Relaxed structures from a DFT study of S on Se's site in free-standing monolayer 1T-ZrSe2

They can include metastable forms and reference structures, such as a clean host or a free molecule. Learned potentials proposed many of the starting structures, and made any amorphous part.

A slab (SSe71Zr36, charge -1, net moment 1 μB), relaxed in r2SCAN+rVV10:
108
Lattice="22.7573 0 0 -11.3786 19.7084 0 0 0 19" pbc="T T F"
Se 1.909 1.087 7.912
Se 5.693 1.096 7.942
Se 13.271 1.094 7.95
Se 17.059 1.095 7.941
Se 20.847 1.087 7.905
Se 0 4.395 7.907
Se 3.788 4.378 7.936
Se 7.585 4.379 7.95
Se 15.17 4.381 7.946
Se 18.967 4.378 7.933
Se -1.902 7.67 7.942
Se 1.899 7.67 7.938
Se 17.066 7.664 7.944
Se 13.273 14.233 7.948
Se -7.583 17.514 7.944
Se 7.581 17.512 7.94
Se 11.377 17.523 7.936
Se 9.479 1.095 7.958
Se 11.376 4.38 7.956
Se 5.688 7.665 7.952
Se 9.481 7.665 7.952
Se 13.271 7.667 7.956
Se 7.584 10.949 7.958
Se 11.377 10.95 7.955
Se -3.795 10.951 7.953
Se -0.002 10.953 7.956
Se 3.793 10.951 7.953
Se 15.169 10.951 7.958
Se -5.69 14.234 7.959
Se -1.898 14.235 7.956
Se 1.894 14.235 7.96
Se 5.687 14.233 7.952
Se 9.48 14.233 7.952
Se -3.794 17.519 7.96
Se -0.003 17.518 7.958
Se 3.789 17.517 7.956
Zr 0.002 0.027 9.49
Zr 3.786 0.007 9.5
Zr 7.583 0.001 9.525
Zr 11.379 0.001 9.524
Zr 15.175 0.001 9.517
Zr 18.972 -0.001 9.492
Zr -1.881 3.276 9.489
Zr 1.87 3.28 9.491
Zr 5.678 3.285 9.509
Zr 9.479 3.284 9.521
Zr 13.275 3.284 9.517
Zr 17.074 3.282 9.502
Zr -3.792 6.566 9.507
Zr -0.002 6.571 9.493
Zr 3.791 6.564 9.507
Zr 7.584 6.567 9.517
Zr 11.378 6.569 9.522
Zr 15.174 6.567 9.517
Zr -5.69 9.854 9.519
Zr -1.897 9.856 9.517
Zr 1.897 9.853 9.518
Zr 5.689 9.854 9.522
Zr 9.48 9.854 9.524
Zr 13.275 9.853 9.523
Zr -7.586 13.142 9.523
Zr -3.794 13.141 9.525
Zr 0.001 13.139 9.525
Zr 3.793 13.14 9.524
Zr 7.585 13.142 9.522
Zr 11.378 13.139 9.521
Zr -9.485 16.429 9.506
Zr -5.692 16.428 9.523
Zr -1.897 16.424 9.527
Zr 1.897 16.426 9.525
Zr 5.691 16.426 9.521
Zr 9.49 16.428 9.506
S 0.001 2.191 10.857
Se 3.772 2.194 11.067
Se 7.579 2.194 11.081
Se 11.381 2.193 11.089
Se 15.183 2.193 11.077
Se 18.985 2.193 11.062
Se -1.888 5.456 11.065
Se 1.888 5.456 11.062
Se 5.682 5.472 11.083
Se 9.481 5.474 11.085
Se 13.279 5.474 11.089
Se 17.076 5.469 11.074
Se 0.001 8.748 11.078
Se -3.789 8.75 11.078
Se 3.792 8.75 11.079
Se 7.585 8.757 11.089
Se 11.381 8.758 11.087
Se 15.174 8.758 11.087
Se -5.69 12.042 11.093
Se -1.895 12.039 11.087
Se 1.898 12.04 11.093
Se 5.692 12.043 11.087
Se 9.484 12.046 11.092
Se 13.275 12.046 11.087
Se -7.592 15.335 11.082
Se -3.795 15.329 11.093
Se 0.002 15.329 11.09
Se 3.796 15.331 11.091
Se 7.595 15.335 11.08
Se 11.378 15.339 11.081
Se -9.496 18.632 11.069
Se -5.698 18.619 11.08
Se -1.898 18.616 11.095
Se 1.901 18.616 11.087
Se 5.7 18.62 11.08
Se 9.494 18.631 11.061

A slab (SSe71Zr36, charge -2), relaxed in r2SCAN+rVV10:
108
Lattice="22.7573 0 0 -11.3786 19.7084 0 0 0 19" pbc="T T F"
Se 1.909 1.088 7.909
Se 5.693 1.097 7.942
Se 13.271 1.094 7.947
Se 17.059 1.095 7.935
Se 20.848 1.086 7.903
Se 0.001 4.395 7.905
Se 3.787 4.378 7.938
Se 7.584 4.379 7.948
Se 15.17 4.38 7.941
Se 18.967 4.379 7.931
Se -1.902 7.67 7.937
Se 1.9 7.67 7.937
Se 5.687 7.665 7.948
Se 13.27 7.667 7.95
Se 17.067 7.665 7.942
Se 9.48 14.233 7.948
Se 13.274 14.234 7.948
Se -7.583 17.513 7.943
Se 7.582 17.511 7.937
Se 11.378 17.522 7.938
Se 9.479 1.095 7.953
Se 11.375 4.38 7.955
Se 9.481 7.666 7.95
Se 3.793 10.949 7.951
Se 7.584 10.949 7.959
Se 11.376 10.95 7.952
Se -3.795 10.95 7.95
Se -0.001 10.953 7.956
Se 15.169 10.951 7.957
Se -5.69 14.234 7.955
Se -1.897 14.236 7.955
Se 1.894 14.234 7.955
Se 5.688 14.232 7.95
Se -3.794 17.519 7.96
Se -0.003 17.517 7.955
Se 3.789 17.516 7.955
Zr 0.001 0.027 9.491
Zr 3.786 0.008 9.501
Zr 7.582 0.001 9.526
Zr 11.378 0.001 9.523
Zr 15.175 0.001 9.516
Zr 18.972 -0.002 9.492
Zr -1.88 3.276 9.486
Zr 1.869 3.28 9.495
Zr 5.679 3.286 9.512
Zr 9.479 3.284 9.521
Zr 13.275 3.285 9.515
Zr 17.075 3.281 9.502
Zr -3.793 6.566 9.507
Zr -0.004 6.572 9.494
Zr 3.79 6.563 9.508
Zr 7.583 6.568 9.518
Zr 11.377 6.569 9.521
Zr 15.173 6.567 9.515
Zr -5.691 9.854 9.519
Zr -1.897 9.856 9.517
Zr 1.897 9.852 9.519
Zr 5.688 9.853 9.523
Zr 9.479 9.855 9.524
Zr 13.274 9.853 9.522
Zr -7.586 13.142 9.524
Zr -3.794 13.142 9.525
Zr 0.001 13.139 9.526
Zr 3.792 13.139 9.524
Zr 7.584 13.142 9.522
Zr 11.378 13.139 9.523
Zr -9.485 16.43 9.509
Zr -5.692 16.429 9.524
Zr -1.897 16.424 9.528
Zr 1.897 16.426 9.525
Zr 5.691 16.426 9.521
Zr 9.489 16.427 9.508
S -0.002 2.192 10.86
Se 3.771 2.195 11.073
Se 7.578 2.195 11.083
Se 11.381 2.194 11.091
Se 15.182 2.193 11.076
Se 18.984 2.194 11.064
Se -1.89 5.456 11.067
Se 1.887 5.457 11.069
Se 5.681 5.473 11.087
Se 9.481 5.475 11.091
Se 13.278 5.473 11.089
Se 17.074 5.47 11.078
Se -0.001 8.749 11.082
Se -3.791 8.751 11.079
Se 3.79 8.751 11.082
Se 7.584 8.758 11.094
Se 11.379 8.758 11.088
Se 15.173 8.758 11.089
Se -5.691 12.042 11.094
Se -1.895 12.039 11.093
Se 1.896 12.041 11.095
Se 5.691 12.044 11.094
Se 9.482 12.046 11.095
Se 13.274 12.046 11.093
Se -7.593 15.336 11.085
Se -3.795 15.33 11.097
Se 0.001 15.33 11.091
Se 3.795 15.332 11.094
Se 7.592 15.335 11.081
Se 11.377 15.34 11.086
Se -9.497 18.632 11.072
Se -5.699 18.619 11.086
Se -1.899 18.617 11.096
Se 1.901 18.617 11.091
Se 5.698 18.62 11.081
Se 9.493 18.632 11.067

A slab (SSe71Zr36, charge +1, net moment 1 μB), relaxed in HSE06:
108
Lattice="22.7534 0 0 -11.3767 19.705 0 0 0 19" pbc="T T F"
Se 1.384 1.612 7.785
Se 0.191 3.68 7.784
Se -3.813 10.918 7.808
Se -5.724 14.228 7.808
Se -1.905 14.225 7.794
Se 1.917 14.226 7.823
Se 0.006 17.535 7.821
Se 9.463 1.146 7.89
Se 13.261 1.111 7.884
Se 17.042 1.075 7.919
Se 19.033 4.325 7.947
Se 11.355 4.386 7.942
Se 15.17 4.372 7.895
Se 17.092 7.626 7.896
Se 13.265 7.651 7.91
Se 0.024 10.917 7.852
Se 3.829 10.908 7.894
Se 7.58 10.926 7.945
Se 11.362 10.948 7.913
Se 15.155 10.94 7.879
Se 5.696 14.213 7.889
Se 9.475 14.236 7.899
Se 13.254 14.274 7.899
Se 3.796 17.516 7.876
Se 7.557 17.504 7.922
Se -3.807 17.551 7.851
Se 20.719 1.014 7.985
Se 7.54 4.38 8.02
Se -1.789 7.584 7.964
Se 5.667 7.626 8.021
Se 9.454 7.649 7.975
Se -7.6 17.648 7.968
Se 11.366 17.605 7.952
Se 5.595 1.106 8.052
Se 1.861 7.577 8.051
Se 3.74 4.349 8.169
Zr -0.003 13.146 9.349
Zr -1.89 16.413 9.347
Zr 7.685 0.013 9.437
Zr 17.04 9.837 9.439
Zr -1.956 9.915 9.371
Zr 1.958 9.933 9.439
Zr -3.801 13.131 9.363
Zr 15.143 13.124 9.441
Zr 3.8 13.163 9.433
Zr -5.664 16.337 9.373
Zr 1.873 16.408 9.395
Zr 0.027 19.699 9.428
Zr 9.492 3.302 9.543
Zr 13.252 3.286 9.477
Zr 17.007 3.27 9.454
Zr 18.959 6.546 9.48
Zr 11.391 6.577 9.51
Zr 15.17 6.568 9.468
Zr 5.711 9.854 9.547
Zr 9.496 9.86 9.512
Zr 13.269 9.85 9.461
Zr 7.576 13.119 9.482
Zr 11.377 13.139 9.471
Zr 5.656 16.403 9.458
Zr 9.441 16.379 9.458
Zr 13.252 16.432 9.483
Zr 3.761 19.685 9.454
Zr 7.496 19.654 9.547
Zr 20.767 3.161 9.594
Zr 5.721 3.305 9.631
Zr 3.827 6.587 9.632
Zr 7.609 6.582 9.588
Zr 11.224 19.694 9.6
Zr 0.002 6.843 9.752
Zr -7.344 19.569 9.757
Zr 1.919 3.297 9.881
Se -1.909 12.057 10.945
Se -3.784 15.307 10.944
Se -0.031 15.309 10.937
S -0.077 2.147 10.995
Se 11.397 2.155 11.046
Se 15.161 2.175 11.03
Se -1.856 5.411 11.016
Se 13.292 5.467 11.044
Se 17.076 5.46 11.033
Se -3.782 8.772 10.983
Se 15.183 8.759 11.025
Se -5.674 12.049 10.959
Se 1.857 12.067 10.984
Se 9.485 12.061 11.047
Se 13.282 12.052 11.027
Se -7.567 15.327 10.985
Se 3.74 15.305 11.007
Se 7.568 15.327 11.034
Se 11.371 15.343 11.036
Se -1.893 18.564 10.981
Se 1.851 18.578 11.005
Se -9.514 18.677 11.02
Se 7.631 2.138 11.102
Se 18.893 2.144 11.104
Se 9.51 5.471 11.113
Se 3.77 8.823 11.104
Se 7.598 8.783 11.114
Se 11.396 8.769 11.059
Se -0.031 8.928 11.13
Se 5.669 12.077 11.051
Se -5.553 18.498 11.133
Se 5.585 18.552 11.064
Se 9.406 18.576 11.107
Se 3.808 2.108 11.216
Se 1.832 5.529 11.215
Se 5.707 5.484 11.191

A slab (SSe71Zr36, net moment 2 μB), relaxed in HSE06:
108
Lattice="22.7534 0 0 -11.3767 19.705 0 0 0 19" pbc="T T F"
Se 1.382 1.61 7.786
Se 0.188 3.679 7.788
Se -3.817 10.92 7.825
Se -5.724 14.225 7.825
Se -1.908 14.226 7.814
Se 1.911 14.228 7.84
Se 0.003 17.533 7.841
Se 9.466 1.14 7.902
Se 13.259 1.11 7.904
Se 17.035 1.076 7.937
Se 15.168 4.372 7.915
Se 17.088 7.627 7.913
Se 13.264 7.65 7.928
Se 0.017 10.923 7.866
Se 3.823 10.913 7.899
Se 11.362 10.947 7.926
Se 15.153 10.939 7.895
Se 5.694 14.214 7.901
Se 9.474 14.236 7.911
Se 13.253 14.27 7.91
Se -3.805 17.544 7.867
Se 3.791 17.517 7.893
Se 7.552 17.503 7.935
Se 20.714 1.013 7.994
Se 19.026 4.326 7.961
Se 7.544 4.379 8.02
Se 11.357 4.385 7.955
Se -1.799 7.593 7.972
Se 5.667 7.628 8.019
Se 9.457 7.649 7.981
Se 7.579 10.928 7.952
Se -7.597 17.636 7.971
Se 11.363 17.603 7.96
Se 5.602 1.104 8.053
Se 1.86 7.584 8.051
Se 3.741 4.35 8.165
Zr -1.955 9.926 9.395
Zr 1.955 9.94 9.449
Zr -3.798 13.134 9.388
Zr -0.002 13.152 9.372
Zr 3.798 13.166 9.448
Zr -5.655 16.334 9.396
Zr -1.885 16.412 9.373
Zr 1.874 16.409 9.418
Zr 7.689 0.008 9.451
Zr 13.252 3.285 9.499
Zr 17.005 3.27 9.479
Zr 11.389 6.577 9.527
Zr 15.168 6.568 9.491
Zr 18.959 6.552 9.494
Zr 17.043 9.842 9.457
Zr 5.709 9.858 9.549
Zr 9.493 9.86 9.524
Zr 13.268 9.851 9.481
Zr 7.575 13.12 9.495
Zr 11.375 13.138 9.487
Zr 15.147 13.125 9.457
Zr 5.653 16.402 9.476
Zr 9.439 16.379 9.475
Zr 13.255 16.43 9.491
Zr 0.027 19.697 9.451
Zr 3.757 19.684 9.477
Zr 20.765 3.16 9.601
Zr 5.726 3.305 9.63
Zr 9.494 3.301 9.553
Zr 3.829 6.593 9.629
Zr 7.609 6.583 9.59
Zr 7.491 19.653 9.559
Zr 11.222 19.694 9.604
Zr -0.001 6.851 9.748
Zr -7.341 19.563 9.749
Zr 1.926 3.303 9.878
S -0.07 2.15 10.996
Se -1.849 5.413 11.024
Se -3.78 8.773 11.004
Se 15.185 8.763 11.046
Se -5.673 12.052 10.983
Se -1.904 12.062 10.973
Se 1.864 12.068 11.004
Se 13.284 12.055 11.045
Se -7.567 15.33 11.003
Se -3.78 15.311 10.973
Se -0.025 15.312 10.966
Se 3.747 15.306 11.03
Se 11.375 15.346 11.05
Se -1.89 18.57 11.007
Se 1.856 18.581 11.032
Se -9.51 18.682 11.023
Se 7.63 2.143 11.112
Se 18.9 2.146 11.121
Se 11.397 2.161 11.069
Se 15.163 2.177 11.055
Se 9.508 5.474 11.125
Se 13.292 5.471 11.067
Se 17.081 5.465 11.053
Se 3.774 8.823 11.109
Se 7.597 8.784 11.123
Se 11.396 8.771 11.076
Se -0.024 8.927 11.143
Se 5.673 12.075 11.065
Se 9.487 12.063 11.063
Se 7.571 15.329 11.051
Se -5.555 18.505 11.145
Se 5.592 18.555 11.085
Se 9.411 18.58 11.12
Se 3.811 2.109 11.214
Se 1.835 5.532 11.213
Se 5.708 5.486 11.191

A slab (SSe71Zr36, charge +2), relaxed in rev-vdW-DF2:
108
Lattice="22.6628 0 0 -11.3314 19.6266 0 0 0 19" pbc="T T F"
Se 1.894 1.083 7.894
Se 5.663 1.085 7.918
Se 9.438 1.081 7.927
Se 13.212 1.08 7.929
Se 16.984 1.082 7.919
Se 20.755 1.08 7.893
Se -0.005 4.37 7.896
Se 3.76 4.351 7.911
Se 7.545 4.353 7.915
Se 11.324 4.351 7.917
Se 15.103 4.352 7.914
Se 18.888 4.35 7.907
Se -1.894 7.631 7.913
Se 1.884 7.632 7.916
Se 5.655 7.627 7.914
Se 9.434 7.626 7.91
Se 13.214 7.625 7.907
Se 16.994 7.625 7.909
Se -3.778 10.901 7.917
Se -0.004 10.903 7.927
Se 3.767 10.903 7.925
Se 7.542 10.901 7.913
Se 11.323 10.9 7.905
Se 15.105 10.9 7.906
Se -5.667 14.174 7.916
Se -1.89 14.173 7.93
Se 1.881 14.173 7.935
Se 5.652 14.173 7.925
Se 9.433 14.174 7.909
Se 13.214 14.175 7.906
Se -7.556 17.441 7.912
Se -3.779 17.442 7.928
Se -0.004 17.44 7.937
Se 3.766 17.44 7.934
Se 7.541 17.439 7.916
Se 11.324 17.453 7.904
Zr -0.006 0.02 9.494
Zr 18.884 -0.001 9.495
Zr -1.875 3.257 9.497
Zr 1.865 3.257 9.505
Zr 5.653 3.267 9.498
Zr 9.436 3.266 9.505
Zr 13.216 3.266 9.505
Zr 16.998 3.266 9.497
Zr -0.008 6.533 9.492
Zr 3.769 6.534 9.497
Zr 7.545 6.536 9.496
Zr 11.325 6.537 9.494
Zr 15.105 6.536 9.493
Zr 18.881 6.532 9.492
Zr -1.895 9.806 9.508
Zr 1.882 9.807 9.512
Zr 5.659 9.81 9.502
Zr 9.435 9.81 9.492
Zr 13.214 9.809 9.488
Zr 16.991 9.808 9.494
Zr -3.784 13.079 9.506
Zr -0.006 13.079 9.519
Zr 3.772 13.08 9.518
Zr 7.549 13.083 9.5
Zr 11.324 13.083 9.488
Zr 15.102 13.081 9.492
Zr -5.674 16.351 9.508
Zr -1.896 16.352 9.52
Zr 1.883 16.352 9.526
Zr 5.661 16.353 9.517
Zr 9.44 16.359 9.492
Zr 13.209 16.356 9.489
Zr -7.566 19.622 9.494
Zr -3.786 19.623 9.514
Zr -0.006 19.623 9.521
Zr 3.773 19.623 9.519
S -0.009 2.174 10.874
Se 3.758 2.178 11.082
Se 7.542 2.182 11.09
Se 11.324 2.183 11.096
Se 15.107 2.184 11.091
Se 18.893 2.18 11.081
Se -1.892 5.436 11.079
Se 1.878 5.436 11.082
Se 5.657 5.446 11.084
Se 16.993 5.448 11.081
Se 9.436 5.452 11.084
Se 13.215 5.453 11.083
Se -3.788 8.712 11.083
Se -0.008 8.71 11.089
Se 3.773 8.711 11.088
Se 7.551 8.717 11.082
Se 11.326 8.72 11.077
Se 15.1 8.719 11.077
Se -5.678 11.986 11.083
Se -1.9 11.986 11.096
Se 1.883 11.985 11.101
Se 5.666 11.986 11.092
Se 9.442 11.989 11.079
Se 13.212 11.989 11.076
Se -7.569 15.26 11.081
Se -3.79 15.258 11.097
Se -0.009 15.259 11.107
Se 3.775 15.259 11.105
Se 7.558 15.261 11.087
Se 11.327 15.263 11.077
Se -9.459 18.539 11.077
Se -5.68 18.533 11.09
Se -1.899 18.534 11.103
Se 1.883 18.535 11.107
Se 5.669 18.536 11.095
Se 9.448 18.541 11.078

A slab (SSe127Zr64, charge +2), relaxed in r2SCAN+rVV10:
192
Lattice="30.3431 0 0 -15.1715 26.2779 0 0 0 19" pbc="T T F"
Se -5.71 14.204 7.746
Se -1.897 14.203 7.728
Se -7.619 17.515 7.743
Se -3.807 17.511 7.702
Se 0.015 17.514 7.716
Se -5.713 20.821 7.731
Se -1.894 20.823 7.721
Se -3.8 10.893 7.792
Se 0.038 10.891 7.837
Se 22.755 10.907 7.838
Se 1.935 14.205 7.778
Se 20.837 14.218 7.81
Se 3.821 17.512 7.786
Se 18.932 17.537 7.828
Se -9.529 20.826 7.786
Se 1.912 20.816 7.767
Se 5.706 20.813 7.839
Se -3.796 24.139 7.791
Se 0.007 24.12 7.801
Se 3.806 24.104 7.848
Se -7.611 24.152 7.842
Se 13.265 1.138 7.881
Se 17.068 1.118 7.88
Se 20.864 1.097 7.92
Se 9.463 1.167 7.922
Se 1.412 1.61 7.891
Se 0.201 3.708 7.893
Se 15.164 4.395 7.935
Se 18.972 4.378 7.922
Se 22.778 4.356 7.934
Se 20.871 7.635 7.905
Se 24.694 7.6 7.911
Se 17.062 7.656 7.931
Se 3.844 10.892 7.909
Se 15.159 10.938 7.929
Se 18.953 10.929 7.88
Se 5.72 14.202 7.86
Se 9.494 14.217 7.912
Se 13.269 14.23 7.913
Se 17.049 14.23 7.871
Se 7.605 17.509 7.858
Se 11.382 17.527 7.897
Se 15.155 17.543 7.885
Se 9.485 20.811 7.902
Se 13.267 20.838 7.913
Se 17.037 20.873 7.896
Se 7.59 24.095 7.921
Se 24.643 1.072 7.99
Se 26.636 4.31 8.013
Se 11.351 4.4 7.992
Se -1.78 7.548 7.994
Se 9.455 7.644 8.036
Se 13.259 7.661 7.975
Se 7.591 10.909 7.977
Se 11.371 10.931 7.966
Se 11.351 24.097 7.981
Se -11.414 24.248 7.989
Se 15.156 24.203 8.003
Se 28.323 1.027 8.072
Se 5.589 1.133 8.094
Se 7.54 4.387 8.088
Se 1.878 7.553 8.09
Se 5.674 7.615 8.083
Se 3.739 4.347 8.252
Zr -3.809 13.16 9.311
Zr 0.001 13.153 9.306
Zr -5.695 16.419 9.28
Zr -1.895 16.429 9.255
Zr 1.891 16.428 9.309
Zr -7.574 19.682 9.308
Zr -3.787 19.706 9.259
Zr -0.001 19.707 9.287
Zr -5.675 22.985 9.315
Zr -1.895 22.986 9.321
Zr 11.421 -0.001 9.428
Zr 15.183 -0.002 9.414
Zr 24.635 9.839 9.422
Zr -1.946 9.911 9.364
Zr 20.854 9.852 9.434
Zr 18.963 13.138 9.419
Zr 22.748 13.133 9.361
Zr 3.813 13.174 9.41
Zr 5.694 16.434 9.393
Zr 17.063 16.419 9.42
Zr 20.851 16.418 9.356
Zr 3.782 19.701 9.353
Zr 7.572 19.703 9.428
Zr 18.943 19.7 9.411
Zr -9.456 22.92 9.362
Zr 1.884 22.986 9.362
Zr 5.66 22.976 9.435
Zr 3.781 26.268 9.446
Zr 7.684 0.018 9.46
Zr 13.284 3.293 9.507
Zr 17.059 3.286 9.482
Zr 20.832 3.276 9.499
Zr 24.6 3.265 9.519
Zr 26.55 6.544 9.525
Zr 15.183 6.575 9.52
Zr 18.965 6.57 9.489
Zr 22.754 6.562 9.485
Zr 1.961 9.927 9.451
Zr 13.287 9.861 9.531
Zr 17.071 9.856 9.484
Zr 7.598 13.142 9.485
Zr 11.389 13.146 9.501
Zr 15.175 13.141 9.474
Zr 9.479 16.416 9.455
Zr 13.276 16.425 9.466
Zr 11.357 19.688 9.475
Zr 15.165 19.71 9.465
Zr 9.441 22.968 9.508
Zr 13.232 22.958 9.503
Zr 17.047 23.007 9.511
Zr 7.544 26.254 9.518
Zr 9.509 3.305 9.6
Zr 11.402 6.582 9.574
Zr 5.721 9.865 9.586
Zr 9.505 9.868 9.564
Zr 11.293 26.228 9.624
Zr 28.37 3.172 9.69
Zr 5.73 3.31 9.704
Zr 3.835 6.59 9.702
Zr 7.616 6.586 9.659
Zr 15.035 26.271 9.685
Zr 0.009 6.814 9.789
Zr -11.16 26.161 9.788
Zr 1.925 3.299 9.995
Se -3.788 15.339 10.85
Se -5.679 18.611 10.85
Se -1.914 18.601 10.834
Se -5.669 12.069 10.919
Se -1.9 12.073 10.902
Se -7.561 15.345 10.892
Se -0.025 15.34 10.859
Se 3.753 15.348 10.94
Se -9.453 18.62 10.912
Se 1.859 18.602 10.884
Se -7.565 21.877 10.904
Se -3.796 21.866 10.867
Se -0.026 21.866 10.891
Se 15.182 2.154 11.034
Se 18.955 2.166 11.044
Se -3.775 8.793 10.994
Se 18.989 8.771 11.035
Se 22.774 8.773 11.012
Se 1.862 12.094 10.966
Se 17.094 12.063 11.023
Se 20.886 12.062 10.97
Se 15.19 15.349 11.019
Se 18.989 15.346 10.963
Se 7.562 15.356 11.01
Se 11.378 15.351 11.039
Se 5.646 18.603 10.96
Se 9.46 18.615 11.02
Se 13.279 18.622 11.03
Se 17.086 18.623 10.996
Se -11.344 21.895 10.985
Se 3.747 21.867 10.952
Se 7.53 21.858 11.028
Se -5.666 25.125 10.978
Se -1.9 25.134 10.958
Se 1.867 25.145 10.977
Se 5.63 25.148 11.038
S -0.071 2.148 11.106
Se 11.415 2.138 11.071
Se 22.736 2.181 11.083
Se -1.859 5.432 11.096
Se 13.302 5.46 11.101
Se 17.084 5.465 11.063
Se 20.87 5.474 11.053
Se 24.659 5.473 11.075
Se 3.768 8.846 11.147
Se 11.401 8.776 11.124
Se 15.197 8.768 11.078
Se -0.025 8.929 11.137
Se 5.665 12.104 11.052
Se 9.482 12.08 11.083
Se 13.292 12.068 11.068
Se 11.363 21.88 11.067
Se 15.173 21.902 11.058
Se -9.35 25.072 11.139
Se 9.38 25.12 11.127
Se -13.295 25.235 11.088
Se 7.645 2.124 11.155
Se 26.478 2.149 11.182
Se 9.519 5.467 11.176
Se 7.597 8.799 11.169
Se 13.206 25.137 11.175
Se 3.826 2.102 11.298
Se 1.84 5.547 11.298
Se 5.716 5.491 11.269

A slab (SSe71Zr36), relaxed in rev-vdW-DF2:
108
Lattice="22.6628 0 0 -11.3314 19.6266 0 0 0 19" pbc="T T F"
Se 1.902 1.084 7.895
Se 5.67 1.093 7.922
Se 9.443 1.092 7.931
Se 13.219 1.092 7.93
Se 16.992 1.093 7.92
Se 20.761 1.085 7.894
Se 0 4.379 7.901
Se 3.772 4.36 7.92
Se 7.554 4.364 7.933
Se 11.332 4.364 7.936
Se 15.11 4.365 7.933
Se 18.892 4.36 7.919
Se -1.892 7.637 7.931
Se 1.891 7.637 7.931
Se 5.666 7.631 7.937
Se 9.442 7.633 7.942
Se 13.22 7.633 7.941
Se 16.997 7.631 7.937
Se -3.777 10.903 7.939
Se 0 10.903 7.939
Se 3.778 10.902 7.939
Se 7.554 10.901 7.939
Se 11.332 10.902 7.94
Se 15.109 10.902 7.939
Se -5.665 14.172 7.933
Se -1.889 14.173 7.935
Se 1.888 14.173 7.935
Se 5.665 14.172 7.932
Se 9.444 14.173 7.929
Se 13.219 14.173 7.929
Se -7.551 17.442 7.92
Se -3.776 17.445 7.93
Se 0 17.446 7.931
Se 3.776 17.445 7.928
Se 7.552 17.441 7.918
Se 11.332 17.452 7.911
Zr 0.001 0.024 9.491
Zr 3.773 0.002 9.491
Zr 7.553 0.001 9.512
Zr 11.332 0 9.512
Zr 15.111 0.001 9.51
Zr 18.89 0.003 9.488
Zr -1.871 3.261 9.497
Zr 1.869 3.262 9.497
Zr 5.659 3.27 9.505
Zr 9.441 3.271 9.516
Zr 13.22 3.27 9.515
Zr 17.002 3.272 9.504
Zr -3.774 6.538 9.51
Zr 0.001 6.538 9.501
Zr 3.776 6.538 9.511
Zr 7.553 6.541 9.523
Zr 11.332 6.542 9.524
Zr 15.111 6.541 9.522
Zr -5.665 9.813 9.521
Zr -1.888 9.812 9.523
Zr 1.888 9.811 9.523
Zr 5.665 9.814 9.522
Zr 9.442 9.813 9.524
Zr 13.22 9.814 9.524
Zr -7.554 13.087 9.516
Zr -3.777 13.085 9.519
Zr 0.001 13.084 9.519
Zr 3.778 13.085 9.518
Zr 7.555 13.087 9.515
Zr 11.331 13.087 9.517
Zr -9.447 16.361 9.498
Zr -5.668 16.358 9.512
Zr -1.89 16.356 9.514
Zr 1.889 16.356 9.513
Zr 5.667 16.357 9.51
Zr 9.446 16.362 9.498
S 0 2.179 10.869
Se 3.758 2.182 11.08
Se 7.547 2.182 11.092
Se 11.332 2.181 11.097
Se 15.117 2.182 11.091
Se 18.904 2.181 11.079
Se -1.882 5.433 11.086
Se 1.881 5.432 11.086
Se 5.659 5.446 11.096
Se 9.441 5.449 11.103
Se 13.222 5.449 11.102
Se 17.003 5.446 11.096
Se -3.776 8.715 11.1
Se 0 8.713 11.098
Se 3.776 8.715 11.1
Se 7.553 8.722 11.105
Se 11.332 8.723 11.106
Se 15.11 8.722 11.104
Se -5.667 11.995 11.101
Se -1.889 11.993 11.102
Se 1.889 11.994 11.102
Se 5.667 11.995 11.101
Se 9.443 11.998 11.101
Se 13.219 11.998 11.101
Se -7.561 15.272 11.09
Se -3.779 15.268 11.097
Se 0 15.267 11.097
Se 3.78 15.268 11.095
Se 7.561 15.272 11.089
Se 11.332 15.275 11.088
Se -5.674 18.541 11.087
Se -1.89 18.538 11.095
Se 1.89 18.538 11.094
Se 5.674 18.541 11.085
Se -9.455 18.551 11.076
Se 9.454 18.551 11.075
